Relaxed structures: I4/mmm In(101) on P-3m1 HfS2(0001)

9 cells of In(101) on 7 of HfS2(0001), with [1-1-1] along [5-4-10]; the film is strained by −3.2% and −3.8% in the plane and +5.6% along its normal. The learned potential PET-MAD placed the film on the substrate, for up to three pairs of terminations. DFT then relaxed up to 6 Å on each side of the interface, with the rest of the substrate held and the rest of the film rigid, and the same atoms of each slab alone.

The interface (Hf28In45S56), relaxed in r2SCAN+rVV10:
129
Lattice="-1.8149 9.4306 0 -7.2596 -6.287 0 0 0 48" pbc="T T F"
S -7.261 -2.104 6.613
S -3.632 -2.104 6.613
S -5.446 1.04 6.613
S -1.817 1.04 6.613
S -7.261 4.183 6.613
S -3.631 4.183 6.613
S -1.817 7.327 6.613
Hf -5.45 -3.157 8.049
Hf -7.265 -0.014 8.049
Hf -3.635 -0.014 8.049
Hf -5.45 3.13 8.049
Hf -1.82 3.13 8.049
Hf -3.635 6.273 8.049
Hf -1.82 9.417 8.049
S -7.263 -4.199 9.483
S -5.448 -1.055 9.483
S -1.818 -1.055 9.483
S -7.263 2.088 9.483
S -3.633 2.088 9.483
S -5.448 5.232 9.483
S -1.818 5.232 9.483
S -7.26 -2.096 12.494
S -3.63 -2.096 12.494
S -5.445 1.048 12.494
S -1.815 1.048 12.494
S -7.26 4.191 12.494
S -3.63 4.191 12.494
S -1.815 7.335 12.494
Hf -5.445 -3.143 13.93
Hf -7.26 0 13.93
Hf -3.63 0 13.93
Hf 0 0 13.93
Hf -5.445 3.143 13.93
Hf -1.815 3.144 13.93
Hf -3.63 6.287 13.93
S -7.26 -4.191 15.366
S -5.445 -1.048 15.366
S -1.815 -1.048 15.366
S -7.26 2.096 15.366
S -3.63 2.096 15.366
S -5.445 5.239 15.366
S -1.815 5.239 15.366
S -7.26 -2.096 18.38
S -3.63 -2.096 18.38
S -5.445 1.048 18.38
S -1.815 1.048 18.38
S -7.26 4.191 18.38
S -3.63 4.191 18.38
S -1.815 7.335 18.38
Hf -5.445 -3.143 19.816
Hf -7.26 0 19.816
Hf -3.63 0 19.816
Hf 0 0 19.816
Hf -5.445 3.143 19.816
Hf -1.815 3.144 19.816
Hf -3.63 6.287 19.816
S -7.26 -4.191 21.251
S -5.445 -1.048 21.251
S -1.815 -1.048 21.251
S -7.26 2.096 21.251
S -3.63 2.096 21.251
S -5.445 5.239 21.251
S -1.815 5.239 21.251
S -7.252 -2.096 24.187
S -3.631 -2.077 24.203
S -5.425 1.049 24.202
S -1.821 1.038 24.203
S -7.257 4.195 24.199
S -3.632 4.194 24.187
S -1.809 7.342 24.188
Hf -5.432 -3.146 25.615
Hf -7.243 -0.004 25.6
Hf -9.065 3.141 25.616
Hf -5.438 3.14 25.619
Hf -1.809 3.141 25.595
Hf -3.62 6.289 25.598
Hf -3.622 0 25.658
S -7.264 -4.192 27.089
S -5.453 -1.056 27.102
S -1.787 -1.061 27.102
S -7.243 2.084 27.091
S -3.62 2.118 27.103
S -1.806 5.237 27.076
S -5.432 5.25 27.09
In -5.94 -1.979 30.038
In -6.684 1.124 30.041
In -1.018 2.088 30.027
In -4.112 3.038 30.02
In -4.848 6.16 30.023
In -2.499 8.326 30
In -1.768 5.203 30.05
In -3.558 0.006 30.427
In -7.214 4.159 30.408
In -8.359 0.774 33.021
In -3.522 4.949 33.033
In -4.662 -3.387 33.111
In -7.753 -2.366 33.055
In -2.23 -1.296 33.108
In -5.351 -0.298 33.119
In -2.911 1.855 33.085
In -5.935 2.827 33.128
In -7.139 -5.458 33.151
In -6.408 -3.409 35.926
In -3.989 -1.313 35.926
In -7.013 -0.265 35.926
In -1.569 0.782 35.926
In -4.593 1.83 35.926
In -7.618 2.878 35.926
In -2.174 3.926 35.926
In -5.199 4.974 35.926
In -2.779 7.069 35.926
In -5.816 -1.653 38.739
In -3.396 0.443 38.739
In -6.421 1.491 38.739
In -0.976 2.539 38.739
In -4.001 3.587 38.739
In -7.026 4.634 38.739
In -1.581 5.682 38.739
In -4.606 6.73 38.739
In -2.186 8.826 38.739
In -7.036 -5.128 41.537
In -4.616 -3.033 41.537
In -7.641 -1.985 41.537
In -2.196 -0.937 41.537
In -5.221 0.111 41.537
In -8.245 1.159 41.537
In -2.801 2.207 41.537
In -5.826 3.255 41.537
In -3.406 5.35 41.537

The strained slab of I4/mmm In(101) alone (In45), relaxed in r2SCAN+rVV10:
45
Lattice="-1.8149 9.4306 0 -7.2596 -6.287 0 0 0 25.6" pbc="T T F"
In -5.986 -2.166 7.068
In -3.565 -0.067 7.064
In -6.594 0.973 7.066
In -1.146 2.025 7.07
In -4.176 3.073 7.067
In -7.195 4.122 7.061
In -1.755 5.165 7.053
In -4.776 6.221 7.069
In -2.354 8.313 7.066
In -7.151 -5.557 9.94
In -4.731 -3.465 9.942
In -7.758 -2.414 9.937
In -2.312 -1.367 9.94
In -5.338 -0.321 9.94
In -8.366 0.727 9.937
In -2.918 1.774 9.942
In -5.944 2.821 9.939
In -3.522 4.916 9.938
In -6.525 -3.753 12.804
In -4.105 -1.657 12.804
In -7.13 -0.609 12.804
In -1.685 0.439 12.804
In -4.71 1.486 12.804
In -7.735 2.534 12.804
In -2.29 3.582 12.804
In -5.315 4.63 12.804
In -2.895 6.726 12.804
In -5.933 -1.996 15.617
In -3.513 0.099 15.617
In -6.538 1.147 15.617
In -1.093 2.195 15.617
In -4.118 3.243 15.617
In -7.143 4.291 15.617
In -1.698 5.338 15.617
In -4.723 6.386 15.617
In -2.303 8.482 15.617
In -7.152 -5.472 18.415
In -4.732 -3.376 18.415
In -7.757 -2.329 18.415
In -2.312 -1.281 18.415
In -5.337 -0.233 18.415
In -8.362 0.815 18.415
In -2.917 1.863 18.415
In -5.942 2.911 18.415
In -3.522 5.006 18.415
